Relaxed point defects in BaSiO3 (R-3m)

Each is one defect in a periodic cell, named by the atoms that it adds and removes. Nearby atoms may have rearranged, and its site needn't be the most stable one. Unless it was free, the lattice is the bulk crystal's, which may come from another functional.

One interstitial Na atom (Ba18NaO54Si18, charge +1), loosely relaxed in r2SCAN:
91
Lattice="-2.7759 -8.0134 6.6555 -8.3278 1.6027 6.6555 -8.3278 -1.6027 -6.6555" pbc="T T T"
O -9.926 -2.515 -4.504
Ba -8.336 -1.586 -2.41
O -9.934 -3.875 -2.173
O -6.734 -3.861 -2.175
O -11.112 -1.837 -2.177
O -5.559 -1.817 -2.183
Si -11.082 -3.175 -0.952
Si -5.559 -3.175 -0.968
O -9.729 -7.207 -0.021
O -11.14 -4.792 -0.017
Ba -8.343 -4.797 -0.002
O -5.559 -4.8 -0.002
O -12.508 -2.422 -0.02
O -9.724 -2.389 -0.02
O -6.941 -2.387 -0.023
O -4.172 -2.388 -0.021
Si -11.094 -6.412 0.925
Si -13.892 -1.572 0.919
Si -8.33 -1.582 0.914
Si -2.784 -1.593 0.917
Na -13.89 -4.805 1.822
O -11.091 -7.778 2.148
O -9.904 -5.729 2.147
O -8.346 -2.944 2.127
O -2.774 -2.947 2.131
O -15.071 -0.887 2.143
O -12.701 -0.884 2.14
O -9.52 -0.908 2.144
O -7.167 -0.905 2.134
O -3.95 -0.909 2.133
O -15.558 -5.761 2.191
O -12.218 -5.759 2.189
O -6.734 -5.732 2.156
O -13.885 -2.874 2.18
Ba -5.563 -3.195 2.3
Ba -13.882 -8.036 2.404
Ba -8.329 -8.001 2.38
Ba -16.686 -3.181 2.387
Ba -11.088 -3.18 2.392
Si -11.082 -6.423 3.325
Si -5.56 -6.417 3.33
Si -13.885 -1.554 3.314
Si -8.347 -1.584 3.295
Si -2.774 -1.588 3.299
Ba -8.358 -4.81 4.227
Ba -2.764 -4.817 4.22
Ba -5.563 0.035 4.218
Ba -11.111 0.013 4.251
O -5.561 -5.058 4.426
O -7.175 -2.264 4.407
O -3.949 -2.266 4.405
O -15.501 -7.086 4.488
O -12.279 -7.086 4.488
O -9.921 -7.091 4.482
O -6.736 -7.081 4.502
O -4.382 -7.082 4.498
O -16.675 -5.051 4.489
O -11.104 -5.053 4.491
Ba -13.888 -4.8 4.485
O -12.712 -2.26 4.482
O -9.516 -2.27 4.478
O -8.337 -0.235 4.479
Si -16.677 -6.41 5.705
Si -11.101 -6.414 5.707
Si -5.554 -6.435 5.724
Si -8.364 -1.575 5.702
Ba -5.562 -3.183 6.04
O -16.671 -8.011 6.631
O -11.111 -8.002 6.64
Ba -8.334 -7.994 6.643
Ba -2.786 -8.003 6.65
O -9.716 -5.602 6.636
O -4.191 -5.573 6.649
O -8.306 -3.187 6.64
O -9.724 -0.786 6.637
O -6.939 -0.816 6.634
Ba -13.892 -8.011 6.651
O -5.555 -8.001 6.651
O -15.278 -5.607 6.658
O -12.504 -5.605 6.661
O -6.924 -5.572 6.652
Ba -11.1 -3.198 6.651
Si -13.888 -4.806 7.627
Si -8.351 -4.811 7.58
O -13.885 -6.166 8.827
O -8.357 -6.179 8.803
O -12.711 -4.131 8.812
O -9.543 -4.129 8.799
Ba -11.119 -6.406 9.035
Si -8.369 -4.818 9.978
O -9.531 -5.487 11.132

One interstitial Na atom (Ba18NaO54Si18, charge -1), relaxed in r2SCAN:
91
Lattice="-2.7759 -8.0134 6.6555 -8.3278 1.6027 6.6555 -8.3278 -1.6027 -6.6555" pbc="T T T"
O -9.92 -2.527 -4.336
Si -11.104 -3.211 -3.14
Ba -8.323 -1.588 -2.417
O -6.786 -3.911 -2.214
O -5.599 -1.861 -2.237
O -9.917 -3.875 -2.053
O -11.102 -1.83 -2.091
Si -5.694 -3.287 -1.004
Si -11.091 -3.194 -0.805
O -12.368 -7.032 -0.084
O -15.06 -2.403 -0.113
O -7.153 -2.417 -0.114
O -9.695 -7.222 -0.024
Ba -13.838 -4.79 0.033
Ba -8.363 -4.842 0.013
O -9.763 -2.381 0.049
Ba -5.529 -0.036 0.01
Ba -0.024 -0.011 -0.012
O -11.065 -4.744 0.085
O -4.636 -2.672 0.06
O -12.425 -2.386 0.057
Si -11.108 -6.388 0.915
Si -13.881 -1.624 0.88
Si -8.332 -1.644 0.89
Si -2.781 -1.613 1.24
O -11.113 -7.765 2.128
O -15.468 -5.729 2.141
O -6.745 -5.719 2.126
O -13.895 -2.98 2.148
O -15.099 -0.952 2.103
O -7.11 -0.957 2.104
O -12.778 -0.938 2.09
O -9.431 -0.941 2.087
O -12.273 -5.717 2.17
O -9.921 -5.744 2.151
O -8.317 -2.982 2.157
Ba -13.877 -7.984 2.35
O -2.778 -2.983 2.34
O -3.969 -0.924 2.329
Ba -8.359 -8.01 2.367
Ba -16.64 -3.228 2.39
Ba -11.104 -3.218 2.446
Ba -5.578 -3.224 2.398
Na -11.101 0.009 2.575
Si -11.102 -6.414 3.309
Si -5.547 -6.409 3.262
Si -13.901 -1.604 3.276
Si -8.316 -1.596 3.288
Ba -13.884 -4.814 4.21
Ba -8.338 -4.819 4.223
Ba -5.564 0.013 4.241
Ba -2.762 -4.824 4.266
O -15.484 -7.102 4.432
O -12.279 -7.091 4.447
O -6.727 -7.08 4.411
O -4.371 -7.064 4.39
O -5.555 -5.016 4.45
O -12.744 -2.294 4.43
O -9.486 -2.281 4.439
O -8.293 -0.248 4.41
O -9.924 -7.093 4.462
O -16.657 -5.067 4.458
O -11.096 -5.054 4.473
O -7.116 -2.305 4.458
O -3.949 -2.28 4.614
Ba -11.111 -0.012 5.133
Si -5.591 -6.282 5.647
Si -16.665 -6.416 5.692
Si -11.082 -6.399 5.709
Si -8.213 -1.689 5.674
Ba -13.874 -7.987 6.38
O -13.994 -3.383 6.524
O -16.654 -8 6.606
O -11.106 -7.979 6.619
O -15.306 -5.669 6.618
O -12.479 -5.61 6.603
O -9.737 -5.621 6.626
O -6.996 -5.515 6.567
O -8.266 -3.307 6.576
O -5.501 -7.523 6.694
Ba -11.114 -3.165 6.674
O -9.26 -1.003 6.715
Si -13.907 -4.79 7.515
Si -8.298 -4.793 7.522
O -13.875 -6.097 8.699
O -8.317 -6.163 8.758
O -12.714 -4.081 8.75
O -9.494 -4.124 8.766
Ba -11.076 -6.394 9.013
Si -8.326 -4.809 9.934
O -9.507 -5.492 11.099

One interstitial Na atom (Ba18NaO54Si18, atomic moments summing to 0.7 μB), loosely relaxed in r2SCAN:
91
Lattice="-2.7759 -8.0134 6.6555 -8.3278 1.6027 6.6555 -8.3278 -1.6027 -6.6555" pbc="T T T"
O -9.899 -2.521 -4.414
Si -11.1 -3.209 -3.2
Ba -8.306 -1.6 -2.412
O -6.765 -3.903 -2.183
O -5.582 -1.858 -2.211
O -11.103 -1.833 -2.154
O -9.921 -3.875 -2.104
Si -5.639 -3.257 -0.966
Si -11.097 -3.207 -0.848
O -12.414 -7.093 -0.055
O -15.141 -2.401 -0.071
O -7.085 -2.414 -0.074
O -9.708 -7.214 -0.016
Ba -13.856 -4.791 0.012
O -11.082 -4.766 0.042
Ba -8.352 -4.831 0.014
O -12.446 -2.389 0.024
O -9.758 -2.386 0.024
Ba -5.556 -0.011 0.01
O -4.496 -2.6 0.051
Si -11.113 -6.397 0.918
Si -13.904 -1.628 0.901
Si -8.313 -1.641 0.908
Si -2.734 -1.606 1.186
O -11.109 -7.764 2.135
O -6.741 -5.705 2.145
O -15.106 -0.952 2.13
O -12.797 -0.96 2.121
O -9.413 -0.962 2.125
O -7.106 -0.954 2.136
O -15.473 -5.727 2.155
O -12.275 -5.718 2.161
O -9.925 -5.738 2.152
O -13.909 -2.989 2.153
O -8.307 -2.988 2.163
O -2.759 -2.973 2.246
O -3.941 -0.924 2.23
Ba -13.878 -7.977 2.33
Na -11.104 -0.005 2.293
Ba -8.355 -8.006 2.378
Ba -16.635 -3.233 2.396
Ba -11.104 -3.226 2.434
Ba -5.572 -3.218 2.386
Si -11.102 -6.411 3.311
Si -5.55 -6.387 3.3
Si -13.911 -1.616 3.303
Si -8.306 -1.615 3.317
Ba -13.883 -4.797 4.23
Ba -8.329 -4.813 4.245
Ba -5.576 -0.002 4.244
Ba -2.768 -4.819 4.268
O -15.486 -7.099 4.441
O -12.279 -7.092 4.442
O -6.726 -7.081 4.449
O -4.371 -7.066 4.439
O -9.928 -7.094 4.472
O -16.657 -5.063 4.477
O -11.102 -5.057 4.481
O -5.551 -5.026 4.478
O -12.73 -2.294 4.451
O -9.498 -2.283 4.469
O -7.134 -2.297 4.487
O -3.951 -2.278 4.548
O -8.313 -0.252 4.454
Ba -11.117 0 4.895
Si -16.671 -6.407 5.706
Si -11.082 -6.403 5.714
Si -5.562 -6.327 5.691
Si -8.266 -1.652 5.71
Ba -13.877 -7.99 6.263
Ba -19.419 -8.006 6.643
O -16.649 -8.008 6.623
O -11.115 -7.997 6.629
O -15.294 -5.656 6.635
O -12.489 -5.62 6.619
O -9.731 -5.617 6.635
O -6.975 -5.536 6.607
O -13.959 -3.326 6.571
O -8.288 -3.267 6.616
O -5.524 -7.667 6.701
Ba -11.115 -3.211 6.663
O -9.417 -0.949 6.724
Si -13.901 -4.777 7.546
Si -8.302 -4.792 7.549
O -8.323 -6.163 8.781
O -13.876 -6.073 8.758
O -12.708 -4.077 8.783
O -9.499 -4.127 8.789
Ba -11.082 -6.397 9.023
Si -8.329 -4.808 9.951
O -9.506 -5.492 11.12
